Relaxed surfaces of YWNO3 (P41)

Miller indices refer to the conventional cell with roughly a = 5.2 Å, c = 11.2 Å. A slab's termination, or an adsorbate's site, needn't be the most stable one. Unless it was free, the lattice is the bulk crystal's, which may come from another functional.

A (001) slab (4 N, 12 O, 4 W and 4 Y atoms), relaxed in r2SCAN with the first 8 atoms held:
24
Lattice="5.1841 0 0 0 5.1841 0 0 0 25.6747" pbc="T T F"
Y 3.853 1.3 11.42
W 1.263 3.91 11.369
O 0.026 3.026 12.412
N 2.492 4.673 12.374
O 5.079 0.442 13.263
O 2.663 2.099 13.314
W 1.274 1.263 14.176
Y 3.884 3.853 14.226
O 2.662 2.907 7.652
O 5.036 4.879 7.663
W 3.859 3.877 8.591
Y 1.243 1.333 8.735
N 4.789 2.664 9.519
O 2.896 5.148 9.558
O 0.391 0.106 10.472
O 2.159 2.546 10.474
N 0.5 2.52 15.123
O 2.231 0.052 15.176
O 4.881 5.091 16.032
O 3.034 2.727 16.108
W 3.959 1.302 16.928
Y 1.341 3.865 16.984
N 2.811 0.428 17.902
O 5.156 2.224 17.927

A (100) slab (8 N, 24 O, 8 W and 8 Y atoms), relaxed in r2SCAN with the first 16 atoms held:
48
Lattice="5.1841 0 0 0 11.2263 0 0 0 25.5266" pbc="T T F"
W 3.91 4.151 11.435
W 1.263 6.958 11.445
Y 1.331 1.395 11.471
Y 3.884 9.815 11.502
O 2.521 3.289 12.27
O 0.026 8 12.329
O 3.086 0.483 12.692
N 4.673 5.156 12.664
O 2.099 6.096 12.834
N 0.511 10.77 12.863
O 5.158 2.387 13.197
O 2.663 8.902 13.257
Y 1.3 4.202 14.025
W 3.921 1.345 14.081
Y 3.853 7.008 14.055
W 1.274 9.764 14.092
O 2.396 6.081 7.648
N 5.001 0.471 7.843
O 1.701 9.415 7.778
O 5.026 3.338 7.954
Y 3.031 7.798 8.511
Y 1.598 4.505 8.694
W 4.39 1.966 8.943
W 0.711 10.465 8.852
N 2.672 2.33 9.203
O 4.687 9.196 9.431
O 0.515 6.021 10.083
O 1.997 10.873 10.12
O 3.059 5.226 10.299
O 4.789 0.576 10.354
O 0.024 3.11 10.509
N 2.409 8.057 10.671
N 2.775 2.444 14.856
O 5.16 8.723 15.018
O 0.395 6.189 15.173
O 2.125 10.839 15.228
O 4.669 0.407 15.443
O 3.187 5.26 15.406
O 0.497 3.582 16.095
N 2.512 7.944 16.324
W 0.794 7.579 16.583
W 4.474 4.852 16.675
Y 3.586 10.118 16.833
Y 2.153 2.185 17.016
O 0.158 8.952 17.573
O 3.483 3.802 17.748
N 0.183 6.084 17.684
O 2.788 0.468 17.879

A (101) slab (12 N, 36 O, 12 W and 12 Y atoms), relaxed in r2SCAN with the first 24 atoms held:
72
Lattice="5.1841 0 0 0 12.3655 0 0 0 28.278" pbc="T T F"
O 0.105 0.582 12.358
Y 3.853 4.734 12.357
O 2.663 6.789 12.426
Y 1.331 10.914 12.364
O 3.026 2.531 12.8
N 0.511 8.649 12.851
O 0.442 3.359 13.037
O 3.086 9.573 13.09
W 3.91 1.066 13.486
W 1.274 7.221 13.545
O 5.079 6.048 13.908
O 2.521 12.299 13.883
O 5.158 11.091 14.347
N 2.492 4.842 14.401
W 1.263 3.609 14.672
W 3.921 9.774 14.712
N 4.673 1.463 15.023
O 2.158 7.649 15.105
O 2.099 2.244 15.572
O 4.742 8.367 15.582
N 2.692 10.366 15.826
Y 1.3 0.026 15.858
O 0.026 4.185 15.912
Y 3.884 6.179 15.921
O 2.301 8.475 7.371
O 4.932 2.31 7.516
O 3.221 4.73 7.937
N 0.685 10.73 7.904
Y 1.164 0.579 7.98
Y 3.737 6.857 7.975
O 0.522 5.661 8.343
O 3.152 11.956 8.289
W 3.878 3.209 8.686
W 1.344 9.318 8.665
O 2.375 2.199 9.037
O 5.025 8.29 9.089
O 5.181 0.669 9.773
N 2.487 7.048 9.784
W 1.249 5.774 9.981
W 3.814 11.776 9.97
O 2.45 9.919 10.087
N 4.736 3.557 10.209
O 2.133 4.395 10.813
O 4.87 10.47 10.844
N 2.663 0.142 11.081
Y 1.28 2.189 11.164
O 5.164 6.353 11.172
Y 3.928 8.395 11.241
Y 3.829 2.515 17.077
O 2.701 4.602 17.116
Y 1.317 8.692 17.104
O 0.124 10.743 17.054
O 3.023 0.399 17.416
N 0.504 6.472 17.486
O 0.394 1.192 17.884
O 3.071 7.47 17.932
W 3.896 11.293 18.122
W 1.256 5.038 18.178
O 5.032 3.867 18.532
O 2.47 10.168 18.463
N 2.51 2.641 19.196
O 0.168 8.78 19.218
W 1.141 1.554 19.556
W 3.899 7.67 19.589
N 4.565 11.524 19.705
O 2 5.413 19.759
Y 3.838 4.077 20.329
Y 1.386 10.315 20.305
O 1.861 0.123 20.375
O 4.47 6.161 20.447
N 2.898 8.569 20.7
O 0.109 2.413 20.784

A (112) slab (16 N, 48 O, 16 W and 16 Y atoms), relaxed in r2SCAN with the first 44 atoms held:
96
Lattice="7.3315 0 0 0 13.4082 0 0 0 28.1741" pbc="T T F"
O 3.904 5.619 11.73
O 3.965 12.372 11.748
O 5.787 1.164 11.861
N 5.79 7.779 11.93
O 7.033 5.231 12.416
O 7.093 11.899 12.379
W 3.658 2.84 12.521
W 5.537 12.879 12.547
Y 7.31 2.876 12.558
Y 1.806 6.201 12.599
W 5.46 6.167 12.56
W 3.673 9.502 12.586
Y 0.022 9.55 12.604
Y 1.86 12.929 12.563
O 2.158 3.849 12.882
N 2.265 10.524 12.859
N 5.067 3.502 13.347
O 3.267 1.259 13.366
O 3.279 7.887 13.39
O 5.173 10.238 13.365
O 0.387 0.923 13.788
O 0.399 7.636 13.867
N 5.208 12.951 14.276
O 5.21 6.22 14.386
O 0.238 3.614 14.8
O 0.299 10.367 14.817
O 2.121 12.568 14.93
N 2.124 5.774 14.999
O 3.428 9.895 15.448
O 3.367 3.227 15.485
W 7.324 0.836 15.59
Y 3.644 0.872 15.627
W 1.794 4.162 15.629
W 1.871 10.875 15.616
Y 5.526 10.925 15.632
Y 5.471 4.197 15.669
W 0.008 7.498 15.655
Y 3.688 7.546 15.673
N 5.93 8.519 15.929
O 5.824 1.845 15.951
N 1.401 1.497 16.416
O 1.508 8.234 16.434
O 6.932 12.662 16.436
O 6.944 5.883 16.459
O 0.142 4.699 7.777
O 7.264 11.216 7.785
O 0.323 1.077 8.664
O 0.238 7.749 8.734
O 2.301 3.176 8.843
N 2.205 9.84 8.95
O 3.434 7.259 9.038
O 3.448 0.527 9.088
W 1.889 1.526 9.456
W 7.287 4.891 9.474
W 1.851 8.209 9.462
W 7.278 11.485 9.48
Y 5.616 1.327 9.632
Y 3.455 4.958 9.625
O 5.686 5.836 9.734
Y 5.551 8.102 9.688
Y 3.546 11.635 9.67
N 5.791 12.482 9.755
O 6.834 3.273 10.228
O 1.49 12.326 10.196
N 1.442 5.586 10.264
O 6.845 9.9 10.326
O 4.125 2.94 10.72
O 4.133 9.652 10.793
N 1.583 1.574 11.209
O 1.632 8.249 11.314
O 3.995 12.29 16.846
O 4.013 5.582 16.95
N 1.476 10.932 17.325
O 1.445 4.202 17.418
O 3.93 1.591 17.859
O 3.956 8.311 17.858
O 6.013 10.552 17.888
N 5.982 3.758 18.087
Y 1.912 2.103 18.582
O 7.214 7.894 18.553
Y 2.012 8.808 18.626
W 5.602 8.889 18.648
Y 7.189 12.37 18.643
O 7.127 1.215 18.703
Y 7.255 5.663 18.667
W 3.574 12.225 18.685
W 5.505 2.174 18.785
W 3.619 5.465 18.773
N 2.191 6.482 19.136
O 2.079 13.279 19.126
O 3.138 3.829 19.393
O 3.154 10.617 19.389
N 5.048 12.797 19.436
O 5.139 6.146 19.499
N 5.455 9.209 20.294
O 5.296 2.43 20.465
